Relaxed point defects in La3LiAg3As6Mg2 (Cm)

Each is one defect in a periodic cell, named by the atoms that it adds and removes. Nearby atoms may have rearranged, and its site needn't be the most stable one. Unless it was free, the lattice is the bulk crystal's, which may come from another functional.

One La vacancy (Ag12As24La11Li4Mg8, net moment 0.6 μB), relaxed in r2SCAN:
59
Lattice="-11.3625 -6.5532 7.0996 7.5556 13.1063 -14.231 -11.3625 -19.6595 7.0996" pbc="T T T"
Ag 3.808 6.617 -9.815
La -2.639 -4.364 -7.253
La -2.461 -0.065 -7.159
La 1.377 6.494 -7.232
La -2.54 4.394 -7.124
As -3.782 -2.182 -5.458
As -3.801 2.103 -5.458
As 0.003 4.399 -5.468
Ag -5.078 -4.381 -4.624
Li -5.124 -0.028 -4.517
Ag -1.319 2.278 -4.546
Ag -1.338 -2.108 -4.441
Mg -7.662 -8.738 -2.754
Mg -7.544 -4.394 -2.835
Mg -3.793 -2.214 -2.798
Mg -3.817 2.172 -2.815
Ag -3.838 -6.55 -2.701
As -8.759 -6.507 -1.864
As -8.865 -10.902 -1.775
As -5.097 -8.794 -1.82
As -5.066 -4.329 -1.818
As -8.868 -2.223 -1.832
As -4.987 -0.025 -1.844
La -6.381 -10.965 -0.072
La -6.315 -6.544 -0.062
La -10.06 -4.445 -0.08
La -2.546 -4.395 0.014
La -6.299 -2.192 0.001
La -2.511 -0.011 0
As -10.25 -8.892 1.115
As -15.119 -13.071 1.618
As -11.209 -6.709 1.64
As -7.83 -8.707 1.669
As -7.589 -4.423 1.686
As -3.791 -2.153 1.703
Ag -16.392 -15.273 2.487
Ag -5.03 -4.399 2.558
Li -12.923 -13.481 2.732
Li -8.859 -6.477 2.667
Ag -8.432 -11.033 2.754
Mg -11.278 -15.3 4.293
Mg -7.564 -8.708 4.336
Mg -11.31 -10.879 4.368
Ag -11.318 -6.523 4.403
Mg -7.487 -4.277 4.359
As -12.55 -13.077 5.198
As -12.647 -17.437 5.267
As -8.853 -10.886 5.33
As -12.631 -8.795 5.299
As -8.756 -6.51 5.317
La -13.94 -15.261 7.053
As -18.925 -19.705 8.745
As -15.199 -17.511 8.741
As -15.13 -13.11 8.75
Ag -20.183 -21.86 9.644
Li -16.483 -19.651 9.724
Ag -16.15 -15.273 9.732
Ag -18.852 -19.775 11.584
As -20.216 -21.903 12.423
